Relaxed structures: amorphous As24Si11.5Ga11Se53.5

A learned potential made each cell by melting and quenching, and set its density. DFT then relaxed only the atoms.

A cell of the glass (As19Ga9Se43Si9), relaxed in r2SCAN-D3:
80
Lattice="13.2772 0 0 0 13.2772 0 0 0 13.2772" pbc="T T T"
Se 3.054 2.283 0.151
Se 6.149 0.508 0.272
Ga 1.792 0.277 0.492
Se 6.503 10.228 0.898
Se 0.078 10.079 1.078
Se 9.621 12.398 1.102
As 10.31 7.5 1.31
As 1.829 3.91 1.35
Se 3.478 11.98 1.396
Ga 2.409 9.786 1.542
Si 7.343 12.303 1.45
Se 13.107 0.534 1.763
Se 8.967 2.383 1.912
As 7.215 5.592 2.75
As 8.228 7.864 2.679
As 0.495 2.454 2.942
As 9.418 4.505 2.873
As 4.474 2.366 2.988
Se 3.515 4.552 2.978
Se 3.58 8.345 3.033
Si 9.558 12.239 3.388
Se 10.741 10.335 3.746
Se 7.292 12.353 3.725
Se 2.398 1.345 4.076
Se 0.442 6.778 4.348
Se 10.461 0.651 4.649
Si 1.997 8.497 4.621
Se 1.068 10.59 4.58
As 9.002 7.564 5.041
Se 5.502 2.217 5.217
Se 9 3.887 5.19
As 7.388 5.678 5.259
Se 7.232 9.094 5.584
Se 12.765 3.682 5.822
Si 1.019 5.378 6.042
As 3.341 2.252 6.247
As 10.536 10.55 6.157
As 3.293 4.723 6.367
As 11.581 12.78 6.46
Se 2.615 8.437 6.832
Si 0.956 10.094 6.807
Se 12.195 9.154 7.212
Se 5.365 11.369 7.365
Ga 7.433 10.111 7.71
Se 8.178 1.199 7.753
Se 1.525 11.887 8.05
Si 12.797 3.872 8.081
Se 0.441 6.028 8.26
Ga 9.959 12.948 8.373
Ga 2.55 4.573 8.748
Se 10.836 3.539 9.039
Se 1.058 2.514 9.113
Se 6.212 8.321 9.143
As 4.466 10.115 9.125
Se 9.122 10.793 9.198
Se 7.237 4.557 9.283
Si 7.455 2.249 9.608
Se 5.193 1.921 10.087
Ga 0.218 11.656 10.086
Se 11.547 13.143 10.447
Se 13.004 9.323 10.489
Ga 12.152 2.246 10.587
Si 5.511 4.097 10.741
Se 3.648 5.417 10.653
Se 5.45 11.578 10.883
As 9.257 7.582 11.183
Se 8.841 1.766 11.32
Se 1.923 12.793 11.427
As 6.812 8.109 11.506
As 11.928 5.545 11.728
As 7.481 10.452 12.007
Ga 3.563 11.256 12.34
Si 0.581 8.848 12.513
Se 2.964 8.885 12.516
Se 12.349 3.362 12.684
Se 10.003 9.209 12.834
Se 6.146 4.4 12.914
As 9.665 5.792 12.877
Se 0.29 6.658 13.14
Ga 7.576 2.486 13.249

A cell of the glass (As19Ga9Se42Si9), relaxed in r2SCAN-D3:
79
Lattice="13.2157 0 0 0 13.2157 0 0 0 13.2157" pbc="T T T"
As 5.312 1.618 0.06
Se 4.53 4.006 0.322
As 8.207 11.517 0.373
Se 0.611 13.059 0.79
Se 0.795 3.951 0.913
Se 3.976 11.471 1.008
Se 10.353 1.18 1.638
Si 9.472 3.284 1.807
Ga 0.694 1.865 2.013
Se 11.406 8.589 2.007
Se 6.275 0.965 2.137
Se 10.841 5.076 2.051
Se 4.52 7.999 2.433
Se 7.99 10.721 2.621
Si 3.625 10.081 2.803
Si 4.453 12.871 2.757
Ga 9.25 8.787 2.884
Se 1.372 10.234 3.057
Se 1.069 6.542 3.206
Se 2.756 1.06 3.453
Se 8.098 3.452 3.603
Si 3.213 6.798 3.922
As 10.779 1.121 4.013
Ga 9.475 5.377 3.996
Se 12.823 2.346 4.095
Se 8.198 7.355 4.34
Se 11.513 12.032 4.262
Se 4.738 11.32 4.404
As 4.242 4.716 4.456
As 0.758 8.495 4.623
Se 7.995 12.573 5.548
Se 2.872 8.126 5.78
Ga 2.771 1.671 5.886
As 2.219 4.096 5.859
Si 10.126 11.909 6.05
Se 10.687 5.653 6.257
Se 5.076 1.141 6.44
As 5.258 5.727 6.48
Se 7.027 4.167 6.598
Se 10.277 9.775 6.874
As 8.477 1.273 7.05
As 11.354 3.411 7.098
Se 1.219 0.395 7.479
Se 10.591 0.225 7.702
As 3.724 4.259 7.812
Ga 8.767 5.235 7.809
Se 0.633 9.684 7.894
Se 4.291 11.251 8.181
Se 0.134 4.094 8.292
As 4.969 0.418 8.682
As 7.409 13.017 8.728
As 11.682 10.301 8.779
Ga 1.843 11.555 8.757
Se 2.717 6.198 8.858
Se 9.856 3.456 8.984
Se 7.558 6.898 9.034
Ga 0.585 1.964 9.248
As 5.328 9.255 9.324
As 11.095 8.028 9.642
Se 6.201 3.502 10.311
Si 8.783 8.275 10.376
As 7.39 10.231 10.413
Se 12.184 1.206 10.826
Se 8.18 0.473 10.966
Se 2.495 1.751 10.956
Ga 4.037 6.607 10.954
Se 1.461 11.496 11.109
Se 1.749 5.723 11.161
Se 3.905 8.956 11.208
Se 12.235 8.05 11.749
Si 0.784 0.315 11.814
Si 7.238 2.275 11.947
As 5.917 5.283 11.883
Ga 2.314 3.669 12.394
As 8.661 7.731 12.698
Se 10.396 11.185 12.662
As 6.977 9.545 12.75
Se 8.737 3.726 12.858
Si 10.637 8.966 13.101

A cell of the glass (As19Ga9Se43Si9), relaxed in r2SCAN-D3:
80
Lattice="13.2772 0 0 0 13.2772 0 0 0 13.2772" pbc="T T T"
Se 1.879 2.791 0.545
Se 9.99 8.287 0.501
As 11.795 11.569 0.618
Ga 5.043 11.79 0.753
Si 0.485 7.435 1.037
Se 12.327 5.657 1.107
Se 2.615 6.538 1.177
Si 3.793 8.404 1.735
As 0.672 11.03 1.72
Se 12.1 1.707 2.101
Se 5.988 8.207 2.356
Si 0.989 2.31 2.562
Se 13.125 8.939 2.674
Se 9.034 10.908 2.991
Se 5.191 12.047 3.165
As 12.141 4.592 3.309
Se 9.332 6.121 3.286
Se 8.299 1.407 3.439
Se 2.058 0.517 3.513
Se 2.943 9.323 3.642
As 0.013 12.523 3.639
Ga 7.535 12.489 3.877
Se 1.077 4.098 4.019
As 5.274 9.729 4.103
As 9.63 9.071 4.322
As 11.377 6.662 4.511
Se 5.564 2.996 4.873
As 8.215 5.844 5.409
Si 7.375 1.752 5.477
Se 4.218 6.271 5.5
Se 0.67 11.027 5.47
As 7.664 8.286 5.671
Se 6.803 12.836 6.233
Se 10.766 12.36 6.436
Se 0.037 1.485 6.489
As 10.398 5.549 6.524
Si 4.819 4.355 6.557
As 10.303 10.06 6.558
Si 0.995 12.727 6.942
Se 8.796 2.42 7.089
Se 2.81 3.646 7.335
As 2.744 6.83 7.405
Se 2.96 9.269 7.388
Se 3.203 12.778 7.357
Ga 8.868 0.077 7.547
Se 12.099 8.805 7.5
As 8.533 9.004 7.882
Se 6.524 4.938 8.006
Si 10.313 7.372 8.091
Ga 3.288 1.615 8.465
Ga 12.896 1.387 8.812
Se 13.013 12.143 8.906
As 4.521 7.091 9.148
Se 5.452 1.752 9.428
As 3.216 9.182 9.79
Se 5.11 10.677 9.848
Se 8.631 12.664 9.78
Se 11.07 2.558 9.881
Si 5.8 3.96 9.959
Se 10.282 6.319 10.063
Se 1.593 1.641 10.288
Se 4.058 5.239 10.716
Se 10.47 10.072 10.769
As 1.315 12.528 10.778
Ga 10.255 0.504 11.099
Se 7.7 3.756 11.199
As 6.179 0.022 11.477
Ga 9.261 8.068 11.486
Se 6.93 7.574 11.598
Se 12.116 3.726 11.668
Ga 6.056 9.727 11.812
As 12.524 13.072 12.12
Se 0.236 8.405 12.27
Si 11.508 9.526 12.688
As 7.177 1.974 12.796
Se 4.159 0.361 12.871
Ga 12.996 2.025 13.147
Se 7.242 11.467 13.051
Se 9.399 1.248 13.194
Se 3.764 9.847 13.213

A cell of the glass (As19Ga9Se42Si9), relaxed in r2SCAN-D3:
79
Lattice="13.2157 0 0 0 13.2157 0 0 0 13.2157" pbc="T T T"
Se 10.019 9.021 -0.001
As 12.294 6.181 0.145
As 0.987 13.122 0.165
As 12.281 11.517 0.341
Se 5.1 8.672 0.517
Se 7.042 1.574 0.571
Si 8.128 5.712 0.737
Se 7.404 11.348 0.681
Se 2.747 5.655 1.106
Ga 3.021 9.894 1.108
Se 0.065 3.043 1.22
Ga 2.469 3.072 1.379
Se 9.705 4.217 1.519
As 8.733 7.918 1.57
Se 0.787 8.957 1.589
Se 6.235 4.95 1.678
As 0.638 6.469 2.069
Ga 4.729 6.737 2.066
Si 7.574 13.192 2.092
As 6.704 9.652 2.157
Ga 2.06 0.028 2.839
Se 9.546 0.604 2.995
Se 3.301 11.115 3.233
Se 10.427 7.546 3.27
Se 13.073 12.528 3.27
Se 3.16 1.99 3.372
Si 10.112 5.219 3.514
Ga 0.946 10.408 3.656
Se 6.368 12.876 4.004
Se 12.044 4.189 4.224
Se 4.82 7.734 4.208
As 2.472 7.433 4.53
As 8.078 1.1 4.939
Se 8.406 5.035 4.966
As 2.604 5.066 5.194
Se 0.171 9.856 5.793
As 8.987 7.084 6.116
As 11.497 6.927 6.208
As 11.9 4.569 6.638
Si 1.954 8.598 6.563
Se 8.912 12.832 6.631
Se 4.428 5.41 6.681
Si 1.055 5.008 7.025
Se 5.353 1.487 7.146
Se 6.613 9.756 7.124
As 3.244 10.507 7.27
As 10.345 1.323 7.566
Ga 4.116 3.443 7.978
Se 8.032 6.202 8.12
As 12.208 8.104 8.248
Se 8.803 3.023 8.255
Se 1.701 3.226 8.296
As 1.247 7.094 8.258
Si 7.29 8.256 8.71
Si 4.959 9.832 8.73
Se 1.649 11.476 8.75
Si 6.755 2.119 8.823
Se 10.709 13.102 9.485
Se 5.282 7.792 9.724
Se 8.862 9.447 9.784
Se 5.581 3.739 9.883
Se 7.331 0.425 10.236
Se 11.633 6.708 10.169
As 5.009 0.137 10.647
Se 5.245 10.91 10.732
Ga 1.678 10.262 10.756
Se 0.756 0.825 11.169
Si 11.689 1.08 11.165
Se 11.19 3.302 11.235
Ga 9.565 7.696 11.213
Se 2.308 8.084 11.437
Se 12.468 10.26 11.384
Se 8.05 5.892 11.721
Ga 13.179 7.849 11.85
As 0.057 4.125 12.272
Se 3.668 2.561 12.613
Se 2.697 11.572 12.588
Se 10.727 0.002 12.975
As 4.901 0.601 13.207

A cell of the glass (As20Ga8Se44Si10), relaxed in r2SCAN-D3:
82
Lattice="13.3893 0 0 0 13.3893 0 0 0 13.3893" pbc="T T T"
Se 11.789 9.466 0.03
Se 9.874 5.85 0.102
Se 6.549 8.091 0.071
As 2.941 6.226 0.172
Se 2.3 2.776 0.381
Se 1.613 12.041 0.38
Se 10.589 2.302 0.551
Se 6.932 3.269 0.744
Si 9.031 4.01 1.135
As 3.233 4.434 1.824
Ga 2.4 10.517 1.972
Se 1.381 8.4 2.117
Si 12.583 9.026 2.149
Se 4.634 0.638 2.268
Se 4.915 10.375 2.571
Ga 6.656 1.874 2.681
Ga 6.129 8.192 2.664
Se 11.724 7.004 2.877
Ga 10.339 1.946 3.047
Se 11.876 10.985 3.042
Se 8.516 0.285 3.122
Se 8.503 8.118 3.106
Se 9.429 4.143 3.352
Se 1.155 4.653 3.399
Se 5.102 6.482 3.939
Se 1.965 11.831 3.909
Se 12.281 1.19 4.068
Si 4.444 1.056 4.475
As 13.351 6.586 4.555
Si 3.856 10.908 4.618
Se 6.021 2.635 4.919
Se 2.309 1.732 5.055
As 2.468 4.11 5.397
Si 8.572 8.037 5.37
Ga 11.604 10.696 5.381
As 12.053 4.709 5.537
As 8.136 0.416 5.61
Se 4.964 12.533 5.785
Si 5.057 7.725 5.858
Se 3.258 9.146 5.965
Ga 11.279 0.986 6.227
Se 10.524 8.709 6.225
Se 6.778 9.236 6.151
Se 9.968 12.289 6.389
Se 9.275 2.302 6.485
Se 8.522 5.974 6.62
As 0.842 12.793 6.83
As 0.518 4.001 7.057
Se 13.189 10.653 7.191
As 10.968 6.067 7.373
Se 4.822 6.172 7.503
Se 12.815 0.957 8.019
Se 0.797 6.132 8.275
Se 3.216 1.704 8.472
Ga 6.935 6.534 8.655
Si 2.44 12.923 8.7
As 6.202 0.021 8.991
Se 11.041 4.187 8.973
As 4.45 11.526 9.051
As 6.437 8.692 9.685
As 8.281 12.192 9.731
Si 12.665 5.504 9.889
As 3.556 4.42 10.425
Se 7.591 5.109 10.454
Se 11.776 7.532 10.487
Se 1.035 12.803 10.505
As 9.535 0.828 10.58
Se 8.592 8.926 10.728
As 3.701 1.936 10.821
Se 6.05 1.321 10.976
Se 1.58 9.081 11.115
Se 4.342 11.425 11.451
Se 13.217 4.241 11.713
As 4.904 7.95 11.675
Si 2.095 11.224 11.745
Se 11.248 13.004 11.706
Se 7.922 11.001 11.804
Ga 8.17 6.731 12.116
Si 2.041 4.487 12.235
As 4.98 5.458 12.166
As 13.242 7.886 12.379
As 9.389 0.324 12.988

A cell of the glass (As19Ga9Se43Si9), relaxed in r2SCAN-D3:
80
Lattice="13.2772 0 0 0 13.2772 0 0 0 13.2772" pbc="T T T"
As 7.783 6.066 0.15
Si 10.108 8.373 0.736
Se 7.827 8.351 0.977
Se 11.16 6.472 1.34
As 5.532 3.095 1.52
Se 1.437 8.439 1.64
As 6.092 5.418 1.936
Se 11.207 10.068 1.956
Se 9.094 2.124 2.177
As 3.795 6.612 2.395
Ga 12.573 7.944 2.616
Se 12.119 0.317 2.693
Se 3.325 0.793 2.986
Se 2.348 4.724 3.022
Si 4.01 2.958 3.34
Se 7.889 11.595 3.407
As 7.886 4.985 3.633
As 7.29 2.647 3.703
Si 10.534 1.547 3.806
Ga 9.791 10.3 3.908
As 0.386 1.552 4.098
Se 9.317 7.911 4.283
Se 11.886 3.256 4.658
Se 12.914 7.414 4.919
Se 4.511 10.8 4.904
As 0.274 10.97 5.039
As 7.1 8.106 5.138
Ga 4.022 13.16 5.119
Si 6.556 11.68 5.286
Se 4.499 3.376 5.51
Ga 2.763 5.083 5.46
Se 6.663 5.784 5.518
Se 9.718 0.724 5.759
Se 11.223 10.767 5.873
Se 6.144 0.482 6.049
Ga 10.992 8.267 6.045
As 0.138 0.015 6.061
Se 3.476 7.27 6.201
Se 2.371 0.798 6.673
Se 0.831 4.427 6.709
Ga 10.904 2.473 6.898
Se 1.436 10.444 7.067
Se 7.864 10.896 7.082
Se 9.704 4.423 7.443
As 7.509 8.512 7.541
Se 9.747 8.011 8.085
As 0.371 8.526 8.079
Si 2.375 7.128 8.199
As 2.369 4.76 8.518
Se 12.341 1.668 8.647
Ga 3.32 0.564 8.947
As 11.295 5.422 8.912
Se 4.459 11.589 9.064
Se 4.703 2.441 9.252
Ga 6.879 11.683 9.266
Se 7.815 0.595 9.368
Se 10.678 11.638 9.624
Si 12.371 3.571 9.894
Se 3.767 7.874 9.864
Se 0.438 9.576 10.219
As 7.905 4.403 10.378
Se 1.136 4.345 10.553
Se 7.419 9.922 10.737
Se 1.878 13.208 10.732
As 9.892 0.352 10.755
Ga 6.056 1.507 10.954
As 10.095 5.334 11.164
Se 6.756 6.322 11.312
Si 2.218 8.701 11.341
Si 9.497 10.65 11.303
Si 3.742 12.047 11.267
Se 11.325 3.386 11.917
Se 10.751 8.827 11.89
Se 7.618 2.856 12.185
Se 5.334 13.099 12.479
Se 3.335 10.25 12.613
Se 9.324 12.402 12.764
As 1.39 7.066 12.925
Se 3.668 3.956 13.102
As 3.796 6.308 13.214
